Relaxed surfaces of Sr2NdRuO6 (C2/m)

Miller indices refer to the conventional cell with roughly a = 10.1 Å, b = 5.9 Å, c = 6.0 Å, beta = 124.3°. A slab's termination, or an adsorbate's site, needn't be the most stable one. Unless it was free, the lattice is the bulk crystal's, which may come from another functional.

A (100) slab (6 Nd, 36 O, 6 Ru and 12 Sr atoms), relaxed in r2SCAN+rVV10 with the first 24 atoms held:
60
Lattice="8.326 0 0 -0.134 8.325 0 0 0 27.833" pbc="T T F"
Sr 6.23 2.063 11.805
Sr 2 6.225 11.805
Sr 1.93 2.198 11.894
Sr 6.026 6.36 11.894
O 4.44 3.824 12.058
O 0.21 7.986 12.058
O 6.326 0.053 13.47
O 8.241 1.998 13.47
O 2.096 4.215 13.47
O 4.011 6.161 13.47
Nd 4.063 0.098 13.917
Ru 8.226 0.098 13.917
Ru 3.996 4.261 13.917
Nd 8.159 4.261 13.917
O 1.8 0.144 14.363
O 3.981 2.361 14.363
O 5.896 4.306 14.363
O 8.077 6.523 14.363
O 7.782 0.536 15.775
O 3.552 4.698 15.775
Sr 1.967 2.161 15.939
Sr 6.063 6.324 15.939
Sr 5.993 2.296 16.028
Sr 1.763 6.459 16.028
O 0.209 3.777 7.94
O 4.305 7.94 7.94
Sr 6.573 2.257 8.191
Sr 2.343 6.42 8.191
O 2.274 0.106 9.446
O 4.506 1.991 9.361
O 6.37 4.268 9.446
O 0.276 6.154 9.361
Ru 4.22 0.098 9.713
Ru -0.01 4.26 9.713
Nd 4.16 4.146 9.91
Nd -0.07 8.309 9.91
O 6.134 0.033 10.159
O 8.121 2.286 10.158
O 1.904 4.196 10.159
O 3.891 6.449 10.158
O 3.829 0.544 11.659
O 7.925 4.706 11.659
O 0.067 3.815 16.174
O 4.163 7.978 16.174
O 1.992 0.163 17.674
O 4.101 2.073 17.675
O 6.088 4.326 17.674
O 8.198 6.235 17.675
Nd 8.063 0.213 17.923
Nd 3.833 4.375 17.923
Ru 3.906 0.099 18.12
Ru 8.002 4.261 18.12
O 5.852 0.091 18.387
O 1.622 4.253 18.387
O 7.716 2.368 18.472
O 3.486 6.53 18.472
Sr 5.649 2.102 19.642
Sr 1.419 6.264 19.642
O 3.687 0.582 19.893
O 7.783 4.744 19.893

A (100) slab (10 Nd, 60 O, 10 Ru and 20 Sr atoms), relaxed in r2SCAN+rVV10 with the first 40 atoms held:
100
Lattice="8.326 0 0 -0.134 8.325 0 0 0 34.7767" pbc="T T F"
O 6.326 0.053 13.722
O 8.241 1.998 13.722
O 2.096 4.215 13.722
O 4.011 6.161 13.722
Nd 4.063 0.098 14.169
Ru 8.226 0.098 14.169
Ru 3.996 4.261 14.169
Nd 8.159 4.261 14.169
O 1.8 0.144 14.615
O 3.981 2.361 14.615
O 5.896 4.306 14.615
O 8.077 6.523 14.615
O 7.782 0.536 16.028
O 3.552 4.698 16.028
Sr 1.967 2.161 16.192
Sr 6.063 6.324 16.192
Sr 5.993 2.296 16.28
Sr 1.763 6.459 16.28
O 0.177 3.922 16.444
O 4.274 8.084 16.444
O 2.064 0.151 17.856
O 3.978 2.097 17.856
O 6.16 4.314 17.856
O 8.074 6.259 17.856
Ru 3.963 0.197 18.303
Nd 8.126 0.197 18.303
Nd 3.896 4.359 18.303
Ru 8.059 4.359 18.303
O 5.863 0.242 18.749
O 8.044 2.459 18.749
O 1.633 4.405 18.749
O 3.814 6.621 18.749
O 3.519 0.634 20.161
O 7.615 4.796 20.161
Sr 6.03 2.26 20.325
Sr 1.8 6.422 20.325
Sr 1.73 2.394 20.414
Sr 5.826 6.557 20.414
O 4.241 4.02 20.578
O 0.011 8.183 20.578
O 8.23 0.699 7.812
O 4 4.861 7.812
Sr 1.793 2.282 8.149
O 0.026 3.965 8.097
Sr 5.889 6.445 8.149
O 4.122 8.128 8.097
Sr 6.49 2.318 8.153
Sr 2.26 6.48 8.153
O 4.6 2.012 9.696
O 0.37 6.174 9.696
O 2.236 0.547 9.807
O 6.332 4.709 9.807
Nd 8.306 0.059 10.004
Ru 4.129 0.152 9.999
Nd 4.076 4.221 10.004
Ru 8.225 4.315 9.999
O 1.808 3.864 10.243
O 5.904 8.026 10.243
O 7.854 2.386 10.322
O 3.624 6.548 10.322
O 3.922 0.56 11.911
O 8.018 4.722 11.911
Sr 6.098 2.023 12.07
Sr 1.899 2.122 12.126
Sr 1.868 6.185 12.07
Sr 5.995 6.284 12.126
O 4.459 3.904 12.305
O 0.229 8.066 12.305
O 7.888 2.19 21.995
O 3.658 6.353 21.995
O 6.207 0.044 22.132
O 1.977 4.206 22.132
Nd 3.923 0.328 22.367
Nd 8.019 4.49 22.367
Ru 8.127 0.303 22.472
Ru 3.897 4.466 22.472
O 1.677 0.632 22.774
O 5.773 4.794 22.774
O 4.135 2.576 22.912
O -0.095 6.738 22.912
O 7.758 0.655 24.398
O 3.528 4.817 24.398
Sr 1.979 2.5 24.533
Sr 6.076 6.663 24.533
O 8.239 3.975 24.568
O 4.009 8.137 24.568
Sr 6.011 2.497 24.675
Sr 1.781 6.66 24.675
O 1.999 0.468 26.128
O 6.095 4.631 26.127
O 3.977 2.271 26.152
O 8.073 6.433 26.152
Ru 3.94 0.317 26.325
Ru 8.036 4.479 26.325
O 5.802 0.306 26.591
O 1.573 4.468 26.591
Nd 8.094 0.409 26.651
Nd 3.864 4.572 26.651
O 7.849 2.689 26.862
O 3.619 6.851 26.862
